Relaxed structures from a DFT study of N on Si's site at the intrinsic stacking fault on (111) in SiC (F-43m)

They can include metastable forms, forms that only their symmetry keeps from distorting, and reference structures, such as a clean host or a free molecule. Many lattices were held, and may come from another functional. Learned potentials proposed many of the starting structures, and made any amorphous part.

A periodic cell with the fault and a point defect at one site (132 C, 1 N and 131 Si atoms, charge +1), relaxed in r2SCAN:
264
Lattice="9.2362 -5.3325 0 0 10.6651 0 0 0 27.6685" pbc="T T T"
C 4.619 -2.667 1.884
C 7.698 -2.667 1.884
C 3.079 -0.001 1.884
C 6.16 -0.002 1.887
C 1.539 2.666 1.884
C 4.619 2.666 1.884
C 7.697 2.666 1.884
C 0.001 5.332 1.884
C 3.079 5.334 1.887
C 6.158 5.332 1.884
C 9.235 5.331 1.887
C 1.54 7.998 1.884
Si 6.158 -3.556 2.505
Si 4.619 -0.89 2.507
Si 7.701 -0.891 2.51
Si 0 1.777 2.507
Si 3.079 1.777 2.503
Si 6.159 1.777 2.506
Si 1.54 4.444 2.507
Si 4.619 4.444 2.506
Si 7.694 4.441 2.51
Si 0 7.109 2.505
Si 3.079 7.114 2.51
Si 1.539 9.775 2.507
C 6.158 -3.555 4.398
C 4.621 -0.889 4.401
C 7.706 -0.894 4.408
C -0.001 1.775 4.401
C 3.079 1.777 4.397
C 6.159 1.775 4.401
C 1.541 4.445 4.401
C 4.617 4.445 4.401
C 7.689 4.438 4.409
C 0 7.109 4.398
C 3.079 7.119 4.409
C 1.537 9.776 4.401
Si 3.079 -1.765 5.031
Si 6.162 -1.78 5.022
Si 1.538 0.887 5.014
Si 4.62 0.888 5.014
Si 7.701 0.886 5.022
Si 0.012 3.548 5.031
Si 6.146 3.548 5.031
Si 3.079 3.556 5.014
Si 9.233 3.552 5.022
Si 1.54 6.225 5.022
Si 4.618 6.225 5.022
Si 7.693 6.218 5.022
C 3.079 -1.75 6.945
C 6.166 -1.78 6.915
C 1.536 0.886 6.907
C 4.622 0.886 6.907
C 7.703 0.882 6.915
C 0.024 3.541 6.945
C 6.134 3.541 6.945
C 3.079 3.559 6.907
C 9.228 3.552 6.915
C 1.542 6.229 6.915
C 4.616 6.229 6.914
C 7.691 6.215 6.915
Si 4.621 -2.656 7.538
Si 7.706 -2.674 7.538
Si 3.079 0.047 7.545
Si 6.165 -0.004 7.532
Si 1.58 2.642 7.544
Si 4.577 2.642 7.545
Si 7.689 2.658 7.538
Si 0.011 5.329 7.538
Si 3.079 5.34 7.532
Si 6.147 5.329 7.538
Si 9.23 5.328 7.532
Si 1.537 8.01 7.538
C 7.731 -2.677 9.424
C 4.61 -2.631 9.424
C 6.17 -0.008 9.421
C 7.662 2.656 9.424
C 0.026 5.308 9.424
C 3.079 5.347 9.421
C 6.131 5.307 9.424
C 9.223 5.325 9.421
C 1.548 8.034 9.424
C 3.079 0.184 9.487
C 1.699 2.574 9.487
C 4.458 2.574 9.487
Si 6.158 -3.555 10.055
Si 7.712 -0.898 10.052
Si 1.529 -0.846 10.067
Si 4.628 -0.846 10.067
Si 0.032 1.747 10.067
Si 6.125 1.747 10.067
N 3.079 1.777 10.051
Si 1.582 4.431 10.067
Si 4.575 4.431 10.067
Si 7.682 4.435 10.052
Si 0 7.11 10.055
Si 3.079 7.127 10.052
C 3.079 1.778 11.734
C 6.157 -3.555 11.932
C 9.231 -3.557 11.932
C 4.622 -0.892 11.932
C 7.7 -0.891 11.93
C 6.162 1.776 11.932
C 1.539 4.449 11.932
C 4.619 4.449 11.932
C 7.694 4.442 11.93
C 0 7.11 11.932
C 3.078 7.113 11.93
C 1.535 9.773 11.932
Si 1.534 0.886 12.518
Si 4.623 0.886 12.519
Si 3.079 3.561 12.519
Si 3.079 -1.778 12.566
Si 6.163 -1.78 12.569
Si 7.701 0.885 12.569
Si -0.001 3.555 12.566
Si 6.158 3.555 12.566
Si 9.23 3.553 12.569
Si 1.54 6.227 12.569
Si 4.617 6.227 12.569
Si 7.692 6.217 12.569
C 7.698 -4.444 14.45
C 9.234 -1.776 14.446
C 1.555 0.898 14.415
C 4.602 0.898 14.415
C 7.695 0.889 14.45
C 3.078 3.537 14.415
C 6.159 3.556 14.446
C 3.078 8.885 14.446
C 6.156 -1.777 14.45
C 1.54 6.22 14.45
C 4.617 6.22 14.45
C 0.001 8.889 14.45
Si 6.157 -3.555 15.088
Si 1.543 -0.886 15.074
Si 4.614 -0.886 15.074
Si 7.695 -0.888 15.087
Si 0.004 1.779 15.074
Si 3.079 1.778 15.077
Si 6.153 1.779 15.074
Si 1.54 4.439 15.074
Si 4.617 4.439 15.074
Si 7.698 4.444 15.087
Si 0 7.11 15.088
Si 3.078 7.109 15.087
C 6.157 -3.555 16.972
C 1.539 -0.884 16.962
C 4.618 -0.884 16.962
C 7.698 -0.89 16.971
C 0.003 1.775 16.962
C 3.078 1.778 16.963
C 6.154 1.775 16.962
C 1.543 4.442 16.962
C 4.614 4.442 16.962
C 7.695 4.443 16.971
C 0 7.11 16.972
C 3.078 7.112 16.971
Si 7.698 -4.444 17.6
Si 3.079 -1.775 17.598
Si 6.157 -1.776 17.6
Si 1.54 0.889 17.6
Si 4.617 0.889 17.6
Si 7.695 0.888 17.6
Si 0.002 3.554 17.598
Si 3.078 3.554 17.6
Si 6.155 3.554 17.597
Si 1.54 6.221 17.6
Si 4.617 6.221 17.6
Si 0 8.889 17.6
C 7.698 -4.443 19.482
C 3.079 -1.776 19.481
C 6.156 -1.777 19.482
C 1.54 0.889 19.482
C 4.617 0.889 19.482
C 7.696 0.889 19.482
C 0.001 3.554 19.481
C 3.079 3.554 19.482
C 6.156 3.554 19.481
C 1.539 6.22 19.482
C 4.618 6.22 19.482
C 0.001 8.888 19.482
Si 4.618 -2.667 20.114
Si 7.697 -2.666 20.114
Si 0 0 20.115
Si 3.079 0 20.115
Si 6.157 0 20.115
Si 1.539 2.666 20.115
Si 4.618 2.666 20.115
Si 7.697 2.667 20.114
Si 0 5.332 20.114
Si 3.079 5.332 20.115
Si 6.158 5.332 20.114
Si 1.54 7.999 20.114
C 4.618 -2.667 22
C 7.697 -2.666 22
C 0 0 22
C 3.079 0 22.001
C 6.157 0 22
C 1.54 2.666 22.001
C 4.618 2.666 22.001
C 7.697 2.666 22
C 0 5.332 22
C 3.079 5.332 22.001
C 6.158 5.332 22
C 1.54 7.998 22
Si 6.158 -3.555 22.629
Si 1.54 -0.889 22.629
Si 4.618 -0.889 22.629
Si 7.697 -0.889 22.629
Si 0 1.777 22.629
Si 3.079 1.777 22.63
Si 6.158 1.777 22.629
Si 1.539 4.443 22.629
Si 4.618 4.443 22.629
Si 7.697 4.444 22.629
Si 0 7.11 22.629
Si 3.079 7.11 22.629
C 6.158 -3.556 24.516
C 1.54 -0.889 24.517
C 4.618 -0.889 24.517
C 7.697 -0.889 24.517
C 0 1.777 24.517
C 3.079 1.777 24.518
C 6.158 1.777 24.517
C 1.54 4.443 24.517
C 4.619 4.443 24.517
C 7.697 4.443 24.517
C 0 7.11 24.516
C 3.079 7.11 24.517
Si 7.697 -4.444 25.144
Si 3.079 -1.778 25.144
Si 6.158 -1.778 25.144
Si 1.539 0.888 25.145
Si 4.619 0.888 25.145
Si 7.697 0.888 25.144
Si 0 3.555 25.144
Si 3.079 3.555 25.145
Si 6.158 3.555 25.144
Si 1.54 6.221 25.144
Si 4.619 6.221 25.144
Si 0 8.887 25.144
C 7.697 -4.444 27.035
C 3.079 -1.778 27.035
C 6.158 -1.778 27.035
C 1.539 0.888 27.036
C 4.619 0.888 27.036
C 7.698 0.888 27.035
C 0.001 3.554 27.035
C 3.079 3.555 27.036
C 6.158 3.554 27.035
C 1.54 6.221 27.035
C 4.619 6.221 27.035
C 0.001 8.887 27.035
Si 4.619 -2.667 27.659
Si 7.698 -2.667 27.659
Si 3.079 -0.001 27.66
Si 6.159 -0.001 27.661
Si 1.54 2.666 27.66
Si 4.619 2.666 27.66
Si 7.697 2.666 27.659
Si 0.001 5.332 27.659
Si 3.079 5.333 27.661
Si 6.158 5.332 27.659
Si 1.54 7.998 27.659
Si 0 10.664 27.661

A periodic cell with the fault and a point defect at one site (132 C, 1 N and 131 Si atoms, charge +1), relaxed in r2SCAN:
264
Lattice="9.2362 -5.3325 0 0 10.6651 0 0 0 27.6685" pbc="T T T"
Si 3.079 0.047 0.003
Si 1.58 2.643 0.003
Si 4.577 2.643 0.003
C 7.732 -2.677 1.883
C 4.609 -2.631 1.883
C 6.171 -0.008 1.881
C 3.079 0.185 1.946
C 1.699 2.574 1.946
C 4.458 2.573 1.946
C 7.662 2.656 1.883
C 0.027 5.307 1.883
C 3.079 5.347 1.881
C 6.131 5.307 1.883
C 9.224 5.325 1.881
C 1.548 8.034 1.883
Si 6.157 -3.555 2.515
Si 7.713 -0.898 2.513
Si 1.53 -0.846 2.527
Si 4.628 -0.846 2.527
Si 0.032 1.747 2.527
Si 6.126 1.747 2.527
N 3.08 1.777 2.51
Si 1.582 4.431 2.527
Si 4.576 4.431 2.527
Si 7.682 4.435 2.513
Si 0 7.11 2.515
Si 3.079 7.127 2.513
C 3.079 1.777 4.191
C 6.158 -3.556 4.392
C 9.232 -3.557 4.393
C 4.622 -0.893 4.393
C 7.7 -0.891 4.392
C 6.163 1.776 4.393
C 1.539 4.448 4.393
C 4.62 4.448 4.393
C 7.695 4.442 4.392
C 0.001 7.109 4.391
C 3.079 7.113 4.392
C 1.537 9.772 4.393
Si 6.163 -1.781 5.024
Si 1.535 0.885 4.973
Si 4.624 0.885 4.973
Si 7.702 0.885 5.024
Si 0 3.555 5.025
Si 3.079 3.56 4.973
Si 6.159 3.555 5.024
Si 9.232 3.552 5.024
Si 1.54 6.226 5.024
Si 4.618 6.226 5.024
Si 7.692 6.218 5.024
Si 3.079 8.886 5.025
C 7.698 -4.443 6.901
C 3.079 -1.778 6.901
C 6.157 -1.778 6.901
C 1.558 0.899 6.863
C 4.6 0.899 6.863
C 7.697 0.889 6.9
C 3.079 3.533 6.863
C 0 3.555 6.901
C 6.158 3.554 6.901
C 1.539 6.22 6.901
C 4.619 6.22 6.901
C 0.002 8.887 6.901
Si 7.697 -2.666 7.535
Si 0.006 0.003 7.517
Si 3.079 0.001 7.521
Si 6.152 0.003 7.517
Si 1.541 2.665 7.521
Si 4.618 2.665 7.521
Si 7.698 2.667 7.535
Si -0.001 5.332 7.535
Si 3.079 5.325 7.517
Si 6.159 5.332 7.535
Si 1.54 7.997 7.535
Si 4.618 7.997 7.535
C 7.696 -2.666 9.413
C 0.007 0.003 9.402
C 3.079 0.001 9.404
C 6.151 0.003 9.402
C 1.541 2.665 9.403
C 4.617 2.665 9.404
C 7.698 2.667 9.413
C -0.001 5.332 9.413
C 3.079 5.324 9.402
C 6.159 5.332 9.413
C 1.54 7.997 9.413
C 4.618 7.997 9.413
Si 6.158 -3.556 10.045
Si 1.542 -0.888 10.04
Si 4.617 -0.889 10.04
Si 7.694 -0.887 10.04
Si 0.002 1.778 10.04
Si 3.079 1.777 10.04
Si 6.156 1.778 10.04
Si 1.539 4.441 10.04
Si 4.619 4.441 10.04
Si 7.7 4.445 10.04
Si 0 7.11 10.045
Si 3.079 7.106 10.04
C 6.157 -3.555 11.926
C 1.54 -0.889 11.923
C 4.618 -0.888 11.923
C 7.695 -0.888 11.923
C 0.001 1.777 11.923
C 3.079 1.777 11.923
C 6.157 1.778 11.923
C 1.54 4.443 11.923
C 4.618 4.443 11.923
C 7.699 4.445 11.923
C 0 7.11 11.927
C 3.079 7.107 11.923
Si 7.698 -4.444 12.56
Si 3.079 -1.779 12.559
Si 6.157 -1.778 12.56
Si 1.54 0.889 12.56
Si 4.618 0.889 12.56
Si 7.696 0.889 12.56
Si -0.001 3.555 12.559
Si 3.079 3.554 12.56
Si 6.158 3.555 12.559
Si 1.539 6.22 12.56
Si 4.618 6.22 12.56
Si 0.001 8.888 12.561
C 3.079 -1.778 14.449
C 1.54 0.889 14.45
C 0 3.555 14.449
C 3.079 3.554 14.45
C 6.158 3.555 14.449
C 7.697 -4.444 14.45
C 6.157 -1.778 14.45
C 4.618 0.889 14.45
C 7.697 0.889 14.45
C 1.539 6.221 14.45
C 4.618 6.221 14.45
C 0 8.888 14.45
Si 6.158 -3.555 15.083
Si 1.54 -0.889 15.083
Si 4.618 -0.889 15.083
Si 7.697 -0.889 15.083
Si 0 1.777 15.083
Si 3.079 1.777 15.084
Si 6.158 1.777 15.083
Si 1.539 4.443 15.083
Si 4.618 4.443 15.083
Si 7.697 4.444 15.083
Si 0 7.11 15.083
Si 3.079 7.109 15.083
C 6.158 -3.555 16.976
C 1.54 -0.889 16.976
C 4.618 -0.889 16.976
C 7.697 -0.889 16.975
C 0 1.777 16.975
C 3.079 1.777 16.977
C 6.158 1.777 16.976
C 1.539 4.443 16.975
C 4.618 4.443 16.976
C 7.697 4.443 16.976
C 0 7.11 16.976
C 3.079 7.11 16.976
Si 7.697 -4.444 17.602
Si 3.079 -1.778 17.602
Si 6.158 -1.778 17.602
Si 1.539 0.888 17.602
Si 4.619 0.888 17.603
Si 7.697 0.888 17.602
Si 0 3.555 17.602
Si 3.079 3.555 17.602
Si 6.158 3.555 17.602
Si 1.54 6.221 17.602
Si 4.618 6.221 17.602
Si 0 8.887 17.602
C 7.697 -4.444 19.492
C 3.079 -1.778 19.491
C 6.158 -1.778 19.492
C 1.539 0.888 19.493
C 4.619 0.888 19.493
C 7.697 0.888 19.492
C 0 3.555 19.491
C 3.079 3.555 19.493
C 6.158 3.555 19.491
C 1.539 6.221 19.492
C 4.618 6.221 19.492
C 0 8.887 19.492
Si 4.618 -2.666 20.117
Si 7.697 -2.666 20.117
Si 3.079 -0.001 20.117
Si 6.159 -0.001 20.119
Si 1.539 2.666 20.117
Si 4.619 2.666 20.117
Si 7.697 2.666 20.117
Si 0 5.332 20.117
Si 3.079 5.333 20.119
Si 6.158 5.332 20.117
Si 1.54 7.999 20.117
Si -0.001 10.664 20.119
C 4.618 -2.666 22.01
C 7.697 -2.667 22.01
C 3.079 -0.001 22.01
C 6.16 -0.001 22.014
C 1.539 2.666 22.01
C 4.619 2.666 22.01
C 7.697 2.666 22.01
C 0 5.333 22.01
C 3.079 5.335 22.014
C 6.157 5.332 22.01
C 9.234 5.331 22.014
C 1.539 7.999 22.01
Si 6.158 -3.555 22.632
Si 9.235 -3.555 22.633
Si 1.539 -0.889 22.633
Si 4.619 -0.89 22.633
Si 7.701 -0.891 22.636
Si 3.079 1.777 22.63
Si 6.159 1.777 22.633
Si 1.539 4.444 22.633
Si 4.618 4.445 22.633
Si 7.693 4.442 22.636
Si 0 7.11 22.632
Si 3.079 7.114 22.636
C 6.157 -3.555 24.525
C 9.235 -3.557 24.528
C 4.62 -0.889 24.528
C 7.705 -0.893 24.535
C 3.079 1.778 24.525
C 6.159 1.776 24.528
C 1.54 4.446 24.528
C 4.617 4.446 24.528
C 7.689 4.439 24.535
C 0 7.11 24.525
C 3.079 7.119 24.535
C 1.537 9.776 24.528
Si 6.161 -1.78 25.149
Si 1.538 0.888 25.141
Si 4.62 0.888 25.141
Si 7.701 0.886 25.149
Si 3.078 3.557 25.141
Si 9.232 3.553 25.149
Si 1.54 6.226 25.148
Si 4.618 6.226 25.149
Si 7.693 6.219 25.149
Si 3.079 -1.765 25.158
Si 0.011 3.549 25.158
Si 6.146 3.549 25.158
C 6.165 -1.78 27.042
C 1.536 0.887 27.035
C 4.622 0.886 27.035
C 7.703 0.883 27.042
C 3.079 3.559 27.035
C 9.228 3.553 27.042
C 1.542 6.229 27.042
C 4.616 6.229 27.042
C 7.691 6.215 27.042
C 3.079 -1.75 27.072
C 0.024 3.541 27.072
C 6.134 3.541 27.072
Si 4.62 -2.655 27.665
Si 7.706 -2.674 27.665
Si 6.165 -0.004 27.659
Si 7.689 2.658 27.665
Si 0.011 5.329 27.665
Si 3.079 5.34 27.659
Si 6.147 5.329 27.665
Si 9.229 5.329 27.66
Si 1.537 8.01 27.665

A periodic cell with the fault and a point defect at one site (132 C, 1 N and 131 Si atoms, charge +1), relaxed in r2SCAN:
264
Lattice="9.2362 -5.3325 0 0 10.6651 0 0 0 27.6685" pbc="T T T"
Si 4.634 -2.675 -0.001
Si 7.739 -2.679 0.013
Si 3.047 -0.03 0.013
Si 6.158 0 0
Si 1.497 2.654 0.013
Si 4.603 2.658 -0.001
Si 7.687 2.71 0.013
Si 3.079 5.333 0
Si 6.19 5.303 0.013
Si 0 5.35 -0.001
Si 1.549 8.042 0.013
C 0 0 1.677
C 4.621 -2.668 1.878
C 7.696 -2.662 1.879
C 3.084 -0.001 1.879
C 6.158 0 1.877
C 1.541 2.671 1.879
C 4.616 2.665 1.878
C 7.694 2.663 1.88
C 0 5.336 1.879
C 3.079 5.333 1.877
C 6.153 5.332 1.88
C 1.543 7.995 1.88
Si 6.157 -3.554 2.511
Si 1.545 -0.892 2.459
Si 4.623 -0.892 2.511
Si 7.697 -0.883 2.511
Si 0 1.783 2.459
Si 3.08 1.778 2.511
Si 6.153 1.775 2.511
Si 1.539 4.449 2.511
Si 4.613 4.441 2.511
Si 7.692 4.441 2.459
Si 0 7.109 2.511
Si 3.084 7.107 2.511
C 0 1.756 4.35
C 6.157 -3.555 4.388
C 1.521 -0.878 4.35
C 4.618 -0.887 4.387
C 7.696 -0.89 4.387
C 3.08 1.778 4.388
C 6.159 1.777 4.387
C 1.541 4.442 4.387
C 4.619 4.445 4.387
C 7.716 4.454 4.35
C 0 7.11 4.388
C 3.077 7.11 4.387
Si 7.698 -4.444 5.008
Si 3.073 -1.774 5.004
Si 6.156 -1.777 5.022
Si 1.539 0.888 5.008
Si 4.619 0.89 5.022
Si 7.698 0.887 5.022
Si 0 3.548 5.004
Si 3.081 3.555 5.022
Si 6.164 3.558 5.004
Si 1.539 6.22 5.022
Si 4.618 6.223 5.022
Si 0 8.889 5.007
C 7.699 -4.445 6.891
C 3.072 -1.773 6.889
C 6.157 -1.777 6.901
C 1.538 0.888 6.891
C 4.619 0.89 6.901
C 7.698 0.887 6.901
C 0.001 3.547 6.889
C 3.08 3.555 6.901
C 6.165 3.559 6.889
C 1.539 6.22 6.901
C 4.618 6.222 6.901
C 0.001 8.889 6.891
Si 4.615 -2.664 7.528
Si 7.697 -2.668 7.528
Si 0.001 0 7.527
Si 3.078 0.001 7.528
Si 6.158 0 7.533
Si 1.541 2.664 7.528
Si 4.622 2.668 7.528
Si 7.7 2.667 7.528
Si 0 5.328 7.528
Si 3.079 5.332 7.533
Si 6.16 5.334 7.528
Si 1.538 7.999 7.528
C 4.616 -2.665 9.411
C 7.698 -2.667 9.411
C 0.001 0 9.411
C 3.078 0 9.411
C 6.158 0 9.415
C 1.54 2.665 9.411
C 4.621 2.668 9.411
C 7.698 2.667 9.411
C 0.001 5.33 9.411
C 3.079 5.332 9.415
C 6.159 5.333 9.411
C 1.539 7.999 9.411
Si 6.157 -3.555 10.042
Si 1.54 -0.889 10.043
Si 4.618 -0.888 10.043
Si 7.697 -0.89 10.043
Si 0.001 1.777 10.043
Si 3.08 1.778 10.042
Si 6.159 1.778 10.043
Si 1.54 4.443 10.043
Si 4.62 4.444 10.043
Si 7.698 4.444 10.043
Si 0.001 7.109 10.042
Si 3.078 7.11 10.043
C 6.158 -3.555 11.927
C 1.54 -0.889 11.928
C 4.618 -0.889 11.928
C 7.698 -0.889 11.928
C 0.001 1.777 11.928
C 3.08 1.778 11.927
C 6.159 1.778 11.928
C 1.54 4.443 11.928
C 4.619 4.444 11.928
C 7.698 4.444 11.928
C 0.001 7.11 11.927
C 3.079 7.11 11.928
Si 7.697 -4.444 12.561
Si 3.079 -1.777 12.562
Si 6.158 -1.777 12.561
Si 1.54 0.889 12.561
Si 4.619 0.889 12.561
Si 7.698 0.889 12.561
Si 0.001 3.555 12.562
Si 3.08 3.555 12.561
Si 6.158 3.555 12.562
Si 1.54 6.221 12.561
Si 4.619 6.222 12.561
Si 0.001 8.888 12.561
C 7.698 -4.444 14.454
C 3.079 -1.777 14.454
C 6.158 -1.777 14.454
C 1.54 0.889 14.454
C 4.619 0.889 14.454
C 7.698 0.889 14.454
C 0.001 3.555 14.454
C 3.08 3.555 14.454
C 6.158 3.555 14.454
C 1.54 6.221 14.454
C 4.619 6.222 14.454
C 0.001 8.888 14.454
Si 6.158 -3.555 15.084
Si 1.54 -0.889 15.085
Si 4.619 -0.889 15.084
Si 7.698 -0.889 15.084
Si 0.001 1.778 15.085
Si 3.08 1.778 15.084
Si 6.158 1.778 15.084
Si 1.54 4.444 15.084
Si 4.619 4.444 15.084
Si 7.698 4.444 15.085
Si 0.001 7.11 15.084
Si 3.079 7.11 15.084
C 6.158 -3.555 16.979
C 1.541 -0.889 16.98
C 4.619 -0.889 16.979
C 7.698 -0.888 16.979
C 0.001 1.778 16.98
C 3.08 1.778 16.978
C 6.158 1.778 16.979
C 1.54 4.444 16.979
C 4.619 4.444 16.979
C 7.697 4.444 16.98
C 0.001 7.11 16.979
C 3.079 7.11 16.979
Si 7.697 -4.443 17.603
Si 3.08 -1.778 17.604
Si 6.158 -1.777 17.602
Si 1.54 0.889 17.603
Si 4.619 0.889 17.602
Si 7.698 0.889 17.602
Si 0.001 3.556 17.604
Si 3.08 3.555 17.602
Si 6.157 3.555 17.604
Si 1.54 6.222 17.602
Si 4.619 6.222 17.602
Si 0.001 8.887 17.603
C 7.697 -4.443 19.495
C 3.081 -1.778 19.498
C 6.159 -1.777 19.494
C 1.541 0.889 19.495
C 4.619 0.889 19.494
C 7.697 0.889 19.494
C 0.001 3.558 19.498
C 3.079 3.555 19.494
C 6.156 3.554 19.497
C 1.54 6.222 19.494
C 4.619 6.221 19.494
C 0.001 8.887 19.495
Si 4.622 -2.668 20.121
Si 7.697 -2.665 20.118
Si 0.001 0 20.115
Si 3.08 0 20.118
Si 6.158 0 20.117
Si 1.541 2.667 20.118
Si 4.615 2.664 20.121
Si 7.697 2.666 20.118
Si 0.001 5.337 20.121
Si 3.079 5.333 20.117
Si 6.157 5.333 20.118
Si 1.541 7.998 20.118
C 4.627 -2.671 22.02
C 7.699 -2.664 22.013
C 0.001 0 22.01
C 3.081 -0.002 22.013
C 6.158 0 22.01
C 1.539 2.669 22.013
C 4.611 2.662 22.02
C 7.695 2.666 22.013
C 0 5.342 22.02
C 3.079 5.333 22.01
C 6.157 5.331 22.013
C 1.542 7.999 22.013
Si 6.17 -3.561 22.643
Si 1.541 -0.889 22.626
Si 4.622 -0.891 22.634
Si 7.698 -0.884 22.634
Si 0.001 1.78 22.626
Si 3.068 1.771 22.643
Si 6.154 1.776 22.634
Si 1.54 4.449 22.634
Si 4.615 4.442 22.634
Si 7.696 4.443 22.626
Si 0 7.123 22.643
Si 3.083 7.108 22.634
C 1.544 -0.891 24.52
C 4.624 -0.895 24.527
C 7.699 -0.881 24.527
C 0 1.782 24.52
C 6.15 1.776 24.527
C 4.613 4.438 24.527
C 7.693 4.442 24.52
C 1.537 4.452 24.527
C 3.087 7.108 24.527
C 6.182 -3.569 24.557
C 3.055 1.764 24.557
C 0 7.138 24.557
Si 3.086 -1.781 25.145
Si 0 3.563 25.145
Si 6.151 3.551 25.145
Si 7.738 -4.467 25.157
Si 6.169 -1.781 25.151
Si 1.499 0.865 25.157
Si 4.61 0.881 25.151
Si 7.695 0.9 25.151
Si 3.068 3.552 25.151
Si 1.542 6.233 25.151
Si 4.627 6.214 25.151
Si 0 8.935 25.157
C 3.092 -1.785 27.036
C 6.184 -1.802 27.037
C 4.584 0.879 27.037
C 7.706 0.924 27.037
C 3.053 3.53 27.037
C 6.145 3.548 27.036
C 0 3.57 27.036
C 4.653 6.211 27.037
C 1.531 6.256 27.037
C 7.856 -4.536 27.099
C 1.38 0.797 27.099
C 0 9.072 27.099
N 0.001 0 27.664
